Relaxed structures from a DFT study of a free-standing (0001) film of 8 cation layers cut from layered hexagonal (P63/mmc) GaN; indexed on a 3.3 × 3.3 × 4.7 Å cell, bare

They can include metastable forms, forms that only their symmetry keeps from distorting, and reference structures, such as a clean host or a free molecule. Many lattices were held, and may come from another functional. Learned potentials proposed many of the starting structures, and made any amorphous part.

A film (8 Ga and 8 N atoms), relaxed in r2SCAN+rVV10:
16
Lattice="3.3141 0 0 1.657 2.8701 0 0 0 30.4" pbc="T T F"
N 3.312 1.898 7.014
Ga 1.655 0.942 7.065
N 1.657 0.941 9.335
Ga 3.314 1.898 9.317
Ga 1.659 0.941 11.686
N 3.316 1.898 11.683
N 1.663 0.942 14.027
Ga 3.32 1.899 14.025
Ga 1.666 0.943 16.376
N 3.323 1.9 16.374
N 1.669 0.945 18.718
Ga 3.326 1.902 18.715
Ga 1.67 0.947 21.083
N 3.327 1.904 21.065
Ga 3.328 1.904 23.335
N 1.671 0.947 23.386
